Relaxed crystal structures

YUTe6 (Amm2), relaxed in r2SCAN+rVV10:
{"group": "Amm2", "cell": {"a": 4.334, "b": 4.369, "c": 25.655}, "sites": [["Y", "2a", 0, 0, 0], ["U", "2b", 0.5, 0, 0.3369], ["Te", "2a", 0, 0, 0.2414], ["Te", "2a", 0, 0, 0.5958], ["Te", "2a", 0, 0, 0.8742], ["Te", "2b", 0.5, 0, 0.0962], ["Te", "2b", 0.5, 0, 0.4634], ["Te", "2b", 0.5, 0, 0.7411]]}

MgGa2Te4 (P-3m1), relaxed in r2SCAN+rVV10:
{"group": "P-3m1", "cell": {"a": 4.219, "c": 13.944}, "sites": [["Ga", "2d", "1/3", "2/3", 0.2903], ["Mg", "1a", 0, 0, 0], ["Te", "2d", "1/3", "2/3", 0.1093], ["Te", "2d", "1/3", "2/3", 0.625]]}
